Relaxed surfaces of Sc2AlRu (Fm-3m)

Miller indices refer to the conventional cell with roughly a = 6.6 Å. A slab's termination, or an adsorbate's site, needn't be the most stable one. Unless it was free, the lattice is the bulk crystal's, which may come from another functional.

A (111) slab (8 Al, 8 Ru and 16 Sc atoms), relaxed in r2SCAN with the first 12 atoms held:
32
Lattice="4.6434 0 0 0 8.0425 0 0 0 29.1173" pbc="T T F"
Sc 2.322 1.34 12.189
Sc 0 5.362 12.189
Ru 0 0 13.137
Ru 2.322 4.021 13.137
Sc 0 2.681 14.085
Sc 2.322 6.702 14.085
Al 2.322 1.34 15.033
Al 0 5.362 15.033
Sc 0 0 15.98
Sc 2.322 4.021 15.98
Ru 0 2.681 16.928
Ru 2.322 6.702 16.928
Sc 2.322 1.34 7.355
Sc 0 5.362 7.355
Al 0 2.681 8.66
Al 2.322 6.702 8.66
Ru 2.322 1.341 9.608
Ru 0 5.362 9.608
Sc 0 0 10.078
Sc 2.322 4.021 10.078
Al 0 2.681 11.238
Al 2.322 6.702 11.238
Sc 2.322 1.341 17.866
Sc 0 5.363 17.866
Al 0 0.001 18.835
Al 2.322 4.022 18.835
Sc 0 2.682 19.871
Sc 2.322 6.703 19.871
Ru 2.322 1.343 20.532
Ru 0 5.365 20.532
Sc 0 0.002 21.657
Sc 2.322 4.023 21.657

A (110) slab (7 Al, 7 Ru and 14 Sc atoms), relaxed in r2SCAN:
28
Lattice="4.6434 0 0 0 6.5667 0 0 0 28.8301" pbc="T T F"
Sc 2.322 1.689 7.352
Sc 2.322 4.878 7.352
Al 0 0 7.473
Ru 0 3.283 7.798
Ru 2.322 0 9.685
Al 2.322 3.283 9.678
Sc 0 1.641 9.814
Sc 0 4.926 9.814
Al 0 0 12.14
Sc 2.322 1.644 12.073
Ru 0 3.283 12.13
Sc 2.322 4.923 12.073
Ru 2.322 0 14.415
Sc 0 1.648 14.415
Al 2.322 3.283 14.415
Sc 0 4.919 14.415
Al 0 0 16.69
Ru 0 3.283 16.7
Sc 2.322 1.644 16.757
Sc 2.322 4.923 16.757
Sc 0 1.641 19.016
Sc 0 4.926 19.016
Ru 2.322 0 19.145
Al 2.322 3.283 19.152
Ru 0 3.283 21.033
Al 0 0 21.357
Sc 2.322 1.689 21.478
Sc 2.322 4.878 21.478

A (331) slab (14 Al, 14 Ru and 28 Sc atoms), relaxed in r2SCAN:
56
Lattice="9.2867 0 0 2.3217 10.12 0 0 0 25.4455" pbc="T T F"
Sc 7.834 8.343 7.316
Al 10.455 9.265 7.923
Sc 4.422 8.894 8.022
Sc 4.377 5.39 8.355
Sc 9.378 5.323 8.486
Ru 6.796 6.791 8.591
Ru 2.369 7.187 8.606
Al 6.896 3.924 8.845
Al 2.269 3.439 8.989
Sc 4.741 1.9 9.14
Sc 9.107 1.913 9.14
Ru 6.958 0.342 9.879
Ru 2.269 0.614 9.887
Al 9.233 7.668 10
Sc 6.82 9.078 10.164
Al 4.618 7.308 10.344
Sc 2.401 9.051 10.386
Sc 2.225 5.806 10.846
Sc 7.038 5.836 10.931
Ru 4.636 4.194 11.024
Ru 9.29 4.113 11.141
Sc 6.925 2.681 11.485
Sc 2.339 2.634 11.646
Al 4.697 1.089 11.909
Al 9.217 1.226 11.919
Sc 9.286 9.527 12.427
Sc 4.636 9.627 12.42
Ru 6.915 8.054 12.649
Ru 2.372 7.925 12.796
Sc 4.651 6.352 13.026
Sc 9.288 6.452 13.019
Al 7.035 4.633 13.527
Al 2.268 4.77 13.536
Sc 4.626 3.225 13.799
Sc 9.327 3.178 13.961
Ru 6.961 1.746 14.305
Ru 2.329 1.665 14.422
Sc 9.214 0.023 14.514
Sc 4.74 0.053 14.6
Sc 6.886 6.928 15.06
Al 4.669 8.671 15.101
Sc 2.467 6.901 15.282
Al 9.341 8.311 15.445
Ru 4.696 5.245 15.559
Ru 9.294 5.517 15.566
Sc 7.144 3.946 16.305
Sc 2.224 3.959 16.305
Al 4.696 2.42 16.457
Al 9.356 1.935 16.6
Ru 6.918 8.792 16.84
Ru 2.491 9.188 16.855
Sc 6.874 0.536 16.96
Sc 2.588 0.469 17.09
Sc 4.865 7.085 17.423
Al 8.118 6.714 17.522
Sc 10.739 7.636 18.13

A (311) slab (14 Al, 14 Ru and 28 Sc atoms), relaxed in r2SCAN:
56
Lattice="8.0425 0 0 2.6808 8.8914 0 0 0 28.7595" pbc="T T F"
Al 5.179 4.14 7.804
Sc 8.016 5.215 7.913
Ru 2.587 4.048 8.041
Sc 6.396 0.216 8.071
Al 4.008 1.727 8.27
Sc 1.208 2.068 8.835
Sc 2.906 6.342 8.939
Ru 6.59 2.79 9.416
Ru 8.265 7.209 9.632
Sc 5.651 8.15 9.584
Sc 3.858 3.669 10.234
Al 9.237 4.502 10.307
Al 2.794 8.801 10.34
Sc 6.521 5.248 10.687
Sc 5.376 0.85 10.898
Ru 2.619 1.541 11.368
Ru 4.049 6.151 11.488
Sc 8.042 2.409 11.874
Sc 9.421 6.843 11.943
Al 6.679 7.62 12.234
Al 5.454 3.271 12.519
Sc 2.64 4.045 12.931
Sc 4.054 8.497 12.875
Ru 6.705 0.43 13.415
Ru 8.009 4.819 13.365
Sc 4 1.192 13.807
Sc 5.391 5.688 13.925
Al 1.34 2.021 14.38
Al 2.681 6.466 14.38
Sc 8.013 7.245 14.834
Sc 6.723 2.85 14.953
Ru 4.019 3.611 15.344
Ru 5.396 8.114 15.394
Sc 2.722 8.888 15.829
Sc 9.351 4.436 15.884
Al 5.269 0.77 16.241
Al 6.725 5.313 16.525
Sc 3.984 6.089 16.816
Sc 2.682 1.632 16.885
Ru 9.355 6.782 17.272
Ru 8.105 2.501 17.392
Sc 5.347 3.192 17.862
Sc 6.883 7.685 18.073
Al 2.567 4.132 18.42
Sc 6.865 0.373 18.525
Al 4.167 8.431 18.453
Ru 5.139 5.724 19.128
Sc 7.753 4.783 19.176
Ru 4.133 1.252 19.343
Sc 2.456 6.591 19.821
Sc 1.473 1.974 19.924
Al 6.715 2.314 20.49
Sc 4.327 3.826 20.689
Ru 2.774 8.884 20.719
Sc 5.388 7.718 20.847
Al 8.226 8.793 20.956
